Relaxed crystal structures

KAlTe2 (C2/c), relaxed in r2SCAN+rVV10:
{"group": "C2/c", "cell": {"a": 11.819, "b": 11.818, "c": 16.378, "beta": 100.41}, "sites": [["K", "8f", 0.4651, 0.3132, 0.1118], ["K", "8f", 0.2832, 0.0617, 0.3823], ["Al", "8f", 0.101, 0.189, 0.1598], ["Al", "8f", 0.146, 0.4361, 0.3399], ["Te", "4e", 0, 0.0536, 0.25], ["Te", "4e", 0, 0.5719, 0.25], ["Te", "8f", 0.2034, 0.0624, 0.0627], ["Te", "8f", 0.2592, 0.3123, 0.2502], ["Te", "8f", 0.0474, 0.3131, 0.44]]}
